Relaxed point defects in InGaS3 (Cmc21)

Each is one defect in a periodic cell, named by the atoms that it adds and removes. Nearby atoms may have rearranged, and its site needn't be the most stable one. Unless it was free, the lattice is the bulk crystal's, which may come from another functional.

Sn in place of one Ga atom (Ga9In10S30Sn, charge -1), loosely relaxed in r2SCAN+rVV10:
50
Lattice="7.5269 0 -6.1574 5.6452 9.6174 0 5.6452 -9.6174 6.1574" pbc="T T T"
S 9.43 1.95 -4.983
S 13.198 8.372 -4.9
S 11.302 5.37 -4.679
In 9.329 6.421 -3.219
In 11.264 -3.198 -3.08
In 13.135 6.433 -3.084
Ga 13.204 2.227 -2.766
Ga 5.65 2.254 -2.764
Ga 9.373 2.287 -2.785
S 5.593 -2.031 -1.878
S 9.373 -1.982 -1.858
S 7.53 1.273 -1.851
S 11.287 1.278 -1.886
S 7.531 7.656 -1.875
S 3.818 1.189 -1.828
S 15.065 1.2 -1.844
S 11.283 -5.459 -1.658
S 5.615 4.238 -1.553
S 13.21 4.229 -1.61
S 9.46 4.255 -1.569
S 13.145 -2.721 -1.547
Sn 13.151 -0.549 -0.22
In 9.47 -6.364 -0.022
In 13.195 -6.315 0.023
In 3.802 3.168 0.005
In 7.546 3.233 -0.036
In 11.281 3.231 -0.022
Ga 5.605 -2.259 0.331
Ga 16.955 -2.205 0.331
Ga 7.531 7.404 0.334
Ga 9.352 -2.156 0.373
S 11.302 -7.636 1.174
S 5.695 1.956 1.191
S 9.418 1.957 1.162
S 3.762 -1.26 1.298
S 7.429 -1.256 1.295
S 15.2 -1.199 1.337
S 13.203 2.125 1.26
S 11.107 -1.165 1.379
S 5.624 -4.276 1.462
S 9.371 -4.22 1.461
S 7.516 5.379 1.492
S 13.149 -4.499 1.799
In 11.343 -3.183 2.967
In 7.509 -3.211 3.081
Ga 9.469 2.135 3.388
Ga 7.562 -7.446 3.502
S 9.423 -2.034 4.268
S 11.319 1.21 4.377
S 7.585 -5.428 4.597

Sn in place of one Ga atom (Ga9In10S30Sn, atomic moments summing to 0.7 μB), relaxed in r2SCAN+rVV10:
50
Lattice="7.5269 0 -6.1574 5.6452 9.6174 0 5.6452 -9.6174 6.1574" pbc="T T T"
S 9.459 1.918 -4.928
S 13.153 8.37 -4.915
S 11.283 5.357 -4.65
In 13.172 6.413 -3.09
In 9.401 6.393 -3.041
Ga 5.644 2.237 -2.721
Ga 9.432 2.232 -2.717
Ga 13.196 2.235 -2.726
S 13.165 -1.697 -2.209
S 5.642 -1.954 -1.924
S 9.418 -1.974 -1.916
S 7.501 7.66 -1.914
S 3.75 1.272 -1.799
S 7.537 1.269 -1.813
S 11.319 1.261 -1.795
S 15.092 1.299 -1.795
S 13.204 4.265 -1.587
S 11.351 -5.304 -1.546
S 5.621 4.237 -1.527
S 9.464 4.238 -1.529
In 9.432 -6.392 0.011
In 3.779 3.191 0.033
In 7.552 3.187 0.023
In 11.325 3.196 0.021
In 13.193 -6.499 0.07
Sn 13.148 -2.565 0.123
Ga 5.633 -2.185 0.295
Ga 9.391 -2.225 0.301
Ga 16.941 -2.248 0.334
Ga 7.497 7.41 0.297
S 11.263 -7.691 1.222
S 11.276 -1.302 1.247
S 15.033 -1.323 1.237
S 3.728 -1.222 1.171
S 7.534 -1.22 1.177
S 5.673 1.962 1.222
S 9.441 1.988 1.237
S 13.197 2.001 1.229
S 5.639 -4.22 1.447
S 9.387 -4.239 1.483
S 7.516 5.386 1.466
S 13.156 -4.576 1.858
In 3.765 -3.169 3.001
In 7.498 -3.172 3.021
In 11.257 -3.225 3.108
Ga 7.537 -7.334 3.444
Ga 9.442 2.283 3.447
S 9.382 -1.98 4.27
S 11.309 1.268 4.342
S 7.506 -5.308 4.617

Sn in place of one Ga atom (Ga19In20S60Sn, charge +1), relaxed in r2SCAN+rVV10:
100
Lattice="0 0 12.3148 -9.4086 -9.6174 0 9.4086 -9.6174 0" pbc="T T T"
In -5.643 -6.41 0.004
In -1.881 -6.413 0.006
In 1.877 -6.413 0.004
In 5.638 -6.409 0.002
Ga -3.826 -11.828 0.333
Ga 3.812 -11.822 0.339
Sn -0.01 -11.717 0.335
Ga 1.857 -2.198 0.348
Ga -1.867 -2.199 0.35
S -1.886 -17.241 1.203
S 1.88 -17.241 1.205
S -3.769 -7.628 1.207
S -0.002 -7.648 1.208
S 3.764 -7.627 1.205
S -5.666 -10.854 1.272
S 5.657 -10.854 1.275
S -1.99 -10.767 1.344
S 1.971 -10.769 1.345
S -0.005 -1.231 1.29
S -0.005 -13.866 1.516
S -3.751 -13.838 1.49
S 3.737 -13.835 1.488
S -1.884 -4.238 1.481
S 1.87 -4.237 1.479
In -5.68 -12.831 3.087
In 5.663 -12.831 3.09
In -0.007 -3.207 3.094
In -1.936 -12.853 3.163
In 1.92 -12.855 3.166
Ga -1.882 -17.05 3.429
Ga 1.878 -17.05 3.43
Ga -3.764 -7.417 3.43
Ga -0.002 -7.424 3.433
Ga 3.759 -7.417 3.428
S -3.799 -11.578 4.28
S -0.007 -11.604 4.257
S 3.782 -11.579 4.284
S 5.643 -8.388 4.35
S -1.885 -1.975 4.292
S 1.868 -1.974 4.292
S -0.002 -18.009 4.356
S -5.647 -8.388 4.351
S -1.887 -8.386 4.356
S 1.882 -8.386 4.356
S -1.884 -15.016 4.576
S 1.877 -15.017 4.58
S -3.77 -5.384 4.566
S -0.003 -5.388 4.562
S 3.762 -5.384 4.562
In -0.003 -16.063 6.178
In -5.632 -6.444 6.168
In -1.878 -6.417 6.169
In 1.875 -6.416 6.167
In 5.627 -6.442 6.165
Ga -3.801 -11.806 6.502
Ga -0.008 -11.813 6.49
Ga 3.784 -11.813 6.506
Ga -1.876 -2.199 6.514
Ga 1.861 -2.196 6.514
S -1.892 -17.264 7.367
S 1.885 -17.265 7.368
S -1.896 -10.868 7.42
S 1.881 -10.87 7.42
S 5.649 -10.852 7.444
S -5.665 -10.848 7.443
S -3.755 -7.654 7.37
S -0.002 -7.652 7.364
S 3.75 -7.654 7.367
S -0.009 -1.229 7.451
S -3.801 -13.856 7.617
S -0.007 -13.855 7.625
S 3.786 -13.86 7.622
S -1.881 -4.239 7.644
S 1.867 -4.238 7.642
In -1.93 -12.872 9.181
In 1.913 -12.871 9.184
In -5.674 -12.82 9.242
In 5.657 -12.82 9.245
In -0.008 -3.205 9.246
Ga -1.886 -17.046 9.587
Ga 1.882 -17.047 9.589
Ga -3.769 -7.413 9.589
Ga -0.002 -7.422 9.584
Ga 3.764 -7.414 9.587
S -0.007 -11.516 10.3
S -3.755 -11.603 10.435
S 3.739 -11.603 10.439
S -1.885 -1.971 10.448
S 1.868 -1.97 10.445
S -0.003 -18.013 10.501
S -5.647 -8.375 10.525
S -1.887 -8.378 10.517
S 1.883 -8.378 10.515
S 5.643 -8.376 10.524
S -1.875 -14.992 10.714
S 1.867 -14.992 10.716
S -3.772 -5.374 10.724
S -0.004 -5.386 10.72
S 3.764 -5.375 10.72
In -0.002 -16.073 12.294

Sn in place of one Ga atom (Ga9In10S30Sn, charge +1), relaxed in HSE06:
50
Lattice="7.5269 0 -6.1574 5.6452 9.6174 0 5.6452 -9.6174 6.1574" pbc="T T T"
S 9.426 2.002 -4.964
S 13.18 8.355 -4.895
S 11.259 5.386 -4.655
In 13.173 6.404 -3.076
In 9.435 6.377 -3.003
Ga 5.655 2.218 -2.742
Ga 9.42 2.213 -2.743
Ga 13.186 2.236 -2.746
S 13.16 -1.942 -2.011
S 5.657 -1.982 -1.882
S 9.427 -2.003 -1.892
S 7.519 7.616 -1.907
S 3.772 1.274 -1.813
S 7.537 1.263 -1.82
S 11.307 1.271 -1.818
S 15.068 1.279 -1.823
S 11.321 -5.369 -1.587
S 5.658 4.234 -1.575
S 9.421 4.227 -1.574
S 13.188 4.251 -1.583
In 13.19 -6.462 -0.024
In 9.427 -6.418 -0.016
In 3.781 3.206 0.007
In 7.543 3.172 0.006
In 11.312 3.191 -0.006
Ga 5.628 -2.224 0.334
Ga 9.356 -2.238 0.316
Ga 16.977 -2.235 0.342
Sn 13.162 -2.147 0.329
Ga 7.519 7.395 0.322
S 11.304 -7.609 1.193
S 5.654 1.992 1.197
S 9.431 1.992 1.195
S 13.198 2.002 1.194
S 3.746 -1.283 1.26
S 7.508 -1.283 1.27
S 11.188 -1.196 1.324
S 15.13 -1.194 1.327
S 5.635 -4.252 1.481
S 13.163 -4.262 1.523
S 9.443 -4.24 1.479
S 7.487 5.365 1.462
In 3.713 -3.275 3.017
In 7.542 -3.277 3.027
In 11.25 -3.234 3.152
Ga 7.543 -7.394 3.414
Ga 9.428 2.224 3.411
S 9.364 -2.003 4.284
S 11.306 1.253 4.327
S 7.533 -5.369 4.576

Sn in place of one Ga atom (Ga9In10S30Sn, atomic moments summing to 0.7 μB), relaxed in HSE06:
50
Lattice="7.5269 0 -6.1574 5.6452 9.6174 0 5.6452 -9.6174 6.1574" pbc="T T T"
S 9.467 1.954 -4.936
S 13.155 8.335 -4.919
S 11.282 5.351 -4.645
In 13.174 6.403 -3.09
In 9.394 6.385 -3.049
Ga 9.429 2.245 -2.722
Ga 13.195 2.241 -2.72
Ga 5.659 2.254 -2.723
S 13.164 -1.741 -2.202
S 5.638 -1.991 -1.919
S 9.426 -2.002 -1.916
S 7.497 7.628 -1.914
S 3.757 1.306 -1.814
S 7.543 1.288 -1.804
S 11.312 1.279 -1.797
S 15.096 1.32 -1.797
S 13.199 4.264 -1.582
S 11.366 -5.286 -1.543
S 5.632 4.246 -1.527
S 9.454 4.242 -1.531
In 9.443 -6.384 0.002
In 3.786 3.204 0.022
In 7.552 3.193 0.022
In 11.317 3.198 0.016
In 13.191 -6.487 0.072
Sn 13.147 -2.566 0.125
Ga 16.935 -2.264 0.335
Ga 5.636 -2.2 0.301
Ga 9.385 -2.239 0.3
Ga 7.503 7.394 0.297
S 11.263 -7.664 1.221
S 11.276 -1.333 1.235
S 15.024 -1.349 1.229
S 3.732 -1.244 1.174
S 7.532 -1.244 1.187
S 5.672 1.991 1.227
S 9.434 2.016 1.245
S 13.204 2.039 1.231
S 5.64 -4.229 1.455
S 9.386 -4.246 1.484
S 7.516 5.379 1.47
S 13.154 -4.561 1.845
In 3.765 -3.174 2.994
In 7.498 -3.182 3.02
In 11.256 -3.233 3.101
Ga 7.529 -7.319 3.448
Ga 9.445 2.305 3.453
S 9.381 -2.01 4.272
S 11.305 1.294 4.353
S 7.49 -5.302 4.622

Sn in place of one Ga atom (Ga9In10S30Sn, charge -1), relaxed in HSE06:
50
Lattice="7.5269 0 -6.1574 5.6452 9.6174 0 5.6452 -9.6174 6.1574" pbc="T T T"
S 9.426 1.981 -4.983
S 13.199 8.346 -4.894
S 11.305 5.361 -4.671
In 9.321 6.417 -3.228
In 11.26 -3.201 -3.09
In 13.131 6.429 -3.08
Ga 13.2 2.235 -2.762
Ga 5.661 2.262 -2.76
Ga 9.38 2.295 -2.785
S 5.579 -2.057 -1.881
S 9.378 -2.005 -1.86
S 11.286 1.298 -1.874
S 7.532 7.63 -1.871
S 3.816 1.22 -1.837
S 15.058 1.227 -1.838
S 7.542 1.288 -1.85
S 11.282 -5.447 -1.646
S 13.15 -2.712 -1.575
S 13.208 4.231 -1.604
S 9.453 4.257 -1.569
S 5.62 4.241 -1.55
Sn 13.15 -0.549 -0.209
In 9.468 -6.365 -0.019
In 13.194 -6.307 0.025
In 3.805 3.174 0.004
In 7.548 3.232 -0.039
In 11.279 3.236 -0.025
Ga 5.608 -2.274 0.328
Ga 16.96 -2.224 0.331
Ga 7.523 7.382 0.334
Ga 9.348 -2.176 0.37
S 11.307 -7.611 1.178
S 5.702 1.98 1.194
S 9.418 1.982 1.173
S 3.757 -1.288 1.282
S 7.431 -1.28 1.292
S 15.205 -1.217 1.326
S 13.202 2.149 1.258
S 11.105 -1.192 1.366
S 5.625 -4.281 1.467
S 9.375 -4.229 1.468
S 7.51 5.367 1.5
S 13.148 -4.503 1.793
In 11.35 -3.193 2.964
In 7.519 -3.214 3.073
Ga 9.458 2.151 3.397
Ga 7.557 -7.426 3.499
S 9.434 -2.067 4.268
S 11.313 1.24 4.373
S 7.58 -5.416 4.608
